Relaxed surfaces of LaAgN4Hf2 (P-3m1)

Miller indices refer to the conventional cell with roughly a = 3.4 Å, c = 11.9 Å. A slab's termination, or an adsorbate's site, needn't be the most stable one. Unless it was free, the lattice is the bulk crystal's, which may come from another functional.

A (01-12) slab (4 Ag, 8 Hf, 4 La and 16 N atoms), relaxed in r2SCAN:
32
Lattice="3.3843 0 0 0 13.2298 0 0 0 25.3773" pbc="T T F"
N 0 7.287 8.11
La 1.692 11.788 8.488
Hf 1.692 8.289 8.557
N 0 10.133 8.672
Ag 0 5.391 8.916
N 0 0.549 9.071
Hf 1.692 2.092 9.405
N 0 3.396 9.605
N 1.692 8.507 10.61
Hf 0 9.703 10.948
N 1.692 11.383 11.097
N 1.692 1.898 11.444
Ag 1.692 6.588 11.428
La 0 13.073 11.399
Hf 0 3.616 11.683
N 1.692 4.676 12.29
N 0 9.852 13.087
Hf 1.692 10.912 13.695
Ag 0 7.94 13.949
N 0 12.631 13.933
La 1.692 1.455 13.979
N 0 3.146 14.281
Hf 1.692 4.825 14.429
N 0 6.022 14.767
N 1.692 11.133 15.772
Hf 0 12.436 15.972
N 1.692 0.75 16.306
Ag 1.692 9.138 16.461
N 1.692 4.395 16.706
Hf 0 6.239 16.82
La 0 2.741 16.889
N 1.692 7.242 17.267

A (01-11) slab (8 Ag, 16 Hf, 8 La and 32 N atoms), relaxed in r2SCAN:
64
Lattice="6.7686 0 0 -1.6922 12.2171 0 0 0 27.0212" pbc="T T F"
La -0.056 0.608 7.405
N 1.463 1.912 8.461
N 5.199 1.922 8.484
N 1.728 8.561 8.909
N 5.11 8.475 8.975
Hf 3.391 3.209 9.223
Hf -0.007 3.319 9.274
N 5.04 11.309 9.331
Ag 1.71 6.541 9.395
Ag 5.108 6.488 9.431
Hf 0.028 9.411 9.575
Hf 3.441 9.433 9.555
N 1.732 4.461 9.748
N 5.005 4.436 9.764
N 1.669 11.104 10.275
La 1.664 0.484 10.442
La 5.064 0.482 10.474
N 3.369 2.445 11.106
N -0.001 2.571 11.223
N 3.46 9.267 11.632
N -0.042 9.223 11.653
Hf 1.654 4.124 11.814
Hf 5.106 4.11 11.837
Ag 3.463 7.211 12.021
Ag -0.059 7.174 12.092
Hf 1.695 10.207 12.303
N 3.378 5.176 12.486
N -0.006 5.137 12.578
Hf 5.097 10.218 12.573
N -0.076 11.818 12.969
N 3.464 11.834 12.991
La 0.008 1.434 13.549
La 3.376 1.379 13.472
N 4.997 3.196 14.031
N 1.768 3.211 14.052
Hf 3.364 4.812 14.448
N 1.698 9.892 14.443
N 5.083 9.854 14.535
Hf -0.003 4.822 14.719
Ag 1.752 7.856 14.929
Ag 4.998 7.819 15
Hf 0.038 10.906 15.207
Hf 3.355 10.919 15.184
N 1.734 5.807 15.369
N 5.001 5.763 15.389
N 3.386 0.241 15.798
N 0.015 0.367 15.915
La 5.088 2.33 16.547
La 1.721 2.329 16.579
N 0.023 3.926 16.746
N -0.04 10.569 17.273
N 3.456 10.594 17.257
Hf 1.664 5.619 17.446
Hf 5.02 5.596 17.466
Ag -0.018 8.488 17.626
Ag 3.353 8.541 17.59
N 3.421 3.72 17.69
Hf 1.699 11.711 17.747
Hf 5.07 11.82 17.798
N 3.351 6.554 18.046
N -0.036 6.469 18.112
N 4.954 0.89 18.537
N 1.921 0.901 18.56
La 3.44 2.205 19.616

A (01-13) slab (10 Ag, 20 Hf, 10 La and 40 N atoms), relaxed in r2SCAN:
80
Lattice="6.7686 0 0 -1.6922 14.7641 0 0 0 27.4123" pbc="T T F"
Ag 0.001 5.243 8.656
La 0.001 12.869 8.728
La 3.384 12.866 8.731
N 0.003 0.134 8.977
N 3.387 0.115 8.983
N 0 3.07 9.045
Hf 1.71 1.774 9.09
Hf 5.055 1.774 9.09
N 3.384 3.011 9.098
N 1.694 8.34 9.086
N 5.075 8.343 9.083
N 1.69 11.226 9.195
N 5.08 11.228 9.204
Hf 0.001 9.428 9.395
Hf 3.383 9.428 9.39
Ag 1.764 6.662 10.263
Ag 5.005 6.664 10.26
Hf 0 3.609 11.127
Hf 3.384 3.613 11.076
N 1.681 1.906 11.156
N 5.086 1.907 11.156
N 1.695 4.873 11.386
N 5.073 4.875 11.384
N 0 9.945 11.388
N 3.384 9.948 11.386
N 0.003 12.866 11.364
N 3.381 12.864 11.36
La 1.692 14.584 11.375
La 5.076 14.593 11.359
Hf 1.692 11.207 11.534
Hf 5.077 11.206 11.526
Ag 0 8.244 12.608
Ag 3.385 8.241 12.593
Hf 1.7 5.336 13.404
Hf 5.07 5.336 13.402
N -0.001 3.605 13.471
N 3.384 3.617 13.498
N 1.692 11.742 13.607
N 5.076 11.732 13.607
La 1.692 1.745 13.706
La 5.076 1.745 13.706
N 0 6.513 13.805
N 3.385 6.523 13.805
N 1.693 14.65 13.941
N 5.076 14.638 13.914
Hf -0.008 12.919 14.009
Hf 3.391 12.919 14.01
Ag 1.692 10.011 14.804
Ag 5.076 10.014 14.82
Hf 0 7.048 15.878
Hf 3.384 7.049 15.886
La 0 3.671 16.037
N 1.69 5.389 16.048
N 1.692 8.31 16.024
N 5.077 8.307 16.026
N -0.003 13.382 16.027
N 3.387 13.38 16.028
La 3.385 3.662 16.054
N 5.08 5.391 16.052
N 1.704 1.585 16.256
N 5.067 1.584 16.256
Hf 1.693 14.646 16.285
Hf 5.077 14.642 16.336
Ag -0.072 11.593 17.149
Ag 3.456 11.591 17.152
Hf 1.691 8.827 18.017
Hf 5.077 8.827 18.022
N 0.002 7.029 18.217
N 3.381 7.027 18.208
N 0.001 0.48 18.314
Hf 1.675 1.717 18.322
Hf 5.097 1.717 18.322
N -0.002 9.915 18.326
N 3.386 9.912 18.329
N 3.384 0.421 18.367
N -0.003 3.376 18.429
N 3.382 3.357 18.435
La 1.692 5.386 18.684
La 5.076 5.389 18.681
Ag 1.691 13.012 18.756
